Relaxed surfaces of Ir2GaGe2 (P-3m1)

Miller indices refer to the conventional cell with roughly a = 4.3 Å, c = 5.1 Å. A slab's termination, or an adsorbate's site, needn't be the most stable one. Unless it was free, the lattice is the bulk crystal's, which may come from another functional.

A (01-11) slab (5 Ga, 10 Ge and 10 Ir atoms), relaxed in r2SCAN:
25
Lattice="4.2505 0 0 -2.1252 6.2973 0 0 0 28.1796" pbc="T T F"
Ge 2.125 3.68 7.418
Ir 0 5.011 7.821
Ga 0 0.228 7.867
Ir 2.125 1.5 8.598
Ge 0 2.905 9.083
Ge 0 5.662 10.196
Ir 0 0.788 10.649
Ga 2.125 2.211 11.068
Ir 0 3.608 11.595
Ge 2.125 5.045 12.053
Ge 0 1.44 13.129
Ir 2.125 2.884 13.597
Ga 0 4.303 14.09
Ir 2.125 5.723 14.583
Ge 2.125 0.87 15.05
Ge 2.125 3.562 16.127
Ir 0 4.998 16.585
Ga 0 0.099 17.111
Ir 2.125 1.521 17.531
Ge 0 2.945 17.984
Ge 0 5.702 19.096
Ir 0 0.809 19.581
Ga 2.125 2.081 20.313
Ir 0 3.596 20.359
Ge 2.125 4.927 20.762

A (0001) slab (3 Ga, 6 Ge and 6 Ir atoms), relaxed in r2SCAN:
15
Lattice="4.2505 0 0 -2.1252 3.681 0 0 0 28.0789" pbc="T T F"
Ge 0 2.454 7.198
Ir 2.125 1.227 8.024
Ga 0 0 8.871
Ir 0 2.454 9.775
Ge 2.125 1.227 10.665
Ge 0 2.454 12.27
Ir 2.125 1.227 13.195
Ga 0 0 14.039
Ir 0 2.454 14.884
Ge 2.125 1.227 15.809
Ge 0 2.454 17.414
Ir 2.125 1.227 18.304
Ga 0 0 19.208
Ir 0 2.454 20.055
Ge 2.125 1.227 20.881

A (02-21) slab (14 Ga, 28 Ge and 28 Ir atoms), relaxed in r2SCAN:
70
Lattice="4.2505 0 0 0 21.7233 0 0 0 26.4411" pbc="T T F"
Ga 0 0.619 6.976
Ge 2.125 3.593 7.516
Ge 0 14.534 7.522
Ir 2.125 1.119 8.042
Ir 2.125 15.664 8.178
Ir 0 4.775 8.255
Ir 0 12.176 8.282
Ga 2.125 6.218 8.691
Ga 0 17.111 8.675
Ge 0 9.642 8.934
Ge 2.125 13.274 8.854
Ge 2.125 20.459 8.907
Ge 0 2.486 9.046
Ir 0 7.278 9.697
Ir 2.125 18.144 9.686
Ir 2.125 10.797 9.772
Ir 0 21.72 9.807
Ge 2.125 8.498 10.537
Ge 0 19.386 10.555
Ga 2.125 1.159 10.656
Ge 0 4.863 10.743
Ga 0 12.091 10.699
Ge 2.125 15.677 10.652
Ir 0 2.501 11.544
Ir 2.125 6.103 11.529
Ir 2.125 13.351 11.469
Ir 0 16.948 11.481
Ga 0 7.44 12.282
Ge 2.125 10.818 12.316
Ge 0 14.617 12.329
Ga 2.125 18.232 12.252
Ge 2.125 3.756 12.365
Ge 0 21.706 12.368
Ir 2.125 1.27 13.219
Ir 2.125 8.518 13.225
Ir 0 12.14 13.216
Ir 0 19.388 13.222
Ge 2.125 6.042 14.113
Ge 0 9.841 14.125
Ge 0 16.902 14.076
Ge 2.125 20.676 14.073
Ga 0 2.427 14.189
Ga 2.125 13.219 14.159
Ir 0 14.556 14.912
Ir 2.125 18.158 14.897
Ir 2.125 3.711 14.96
Ir 0 7.308 14.973
Ga 2.125 8.568 15.742
Ge 2.125 15.796 15.698
Ge 0 4.981 15.789
Ga 0 19.5 15.785
Ge 2.125 1.273 15.886
Ge 0 12.161 15.904
Ir 2.125 20.662 16.634
Ir 0 9.861 16.669
Ir 2.125 13.38 16.744
Ir 0 2.515 16.755
Ge 2.125 18.173 17.395
Ge 0 0.2 17.534
Ge 2.125 11.017 17.507
Ge 0 7.385 17.587
Ga 0 14.441 17.75
Ga 2.125 3.547 17.766
Ir 2.125 8.483 18.159
Ir 2.125 15.884 18.186
Ir 0 4.995 18.263
Ir 0 19.54 18.399
Ge 2.125 6.125 18.919
Ge 0 17.066 18.925
Ga 2.125 20.04 19.465

A (01-12) slab (6 Ga, 12 Ge and 12 Ir atoms), relaxed in r2SCAN:
30
Lattice="4.2505 0 0 0 8.9614 0 0 0 24.9237" pbc="T T F"
Ga 0 0.306 6.782
Ge 0 3.014 7.192
Ir 2.125 1.655 7.332
Ir 2.125 7.81 7.326
Ge 0 6.516 7.364
Ir 0 4.749 9.101
Ge 2.125 6.191 9.182
Ga 2.125 3.198 9.258
Ge 2.125 0.222 9.423
Ir 0 1.679 9.46
Ge 0 0.105 11.373
Ir 2.125 4.589 11.354
Ga 0 6.053 11.419
Ir 2.125 7.57 11.356
Ge 0 3.051 11.509
Ge 2.125 3.108 13.415
Ga 2.125 0.106 13.505
Ir 0 1.57 13.569
Ge 2.125 6.054 13.55
Ir 0 7.551 13.567
Ir 2.125 4.48 15.464
Ge 0 5.937 15.501
Ga 0 2.961 15.666
Ge 0 8.93 15.742
Ir 2.125 1.41 15.823
Ir 0 4.504 17.592
Ir 0 7.31 17.598
Ge 2.125 8.604 17.559
Ge 2.125 3.145 17.731
Ga 2.125 5.853 18.142
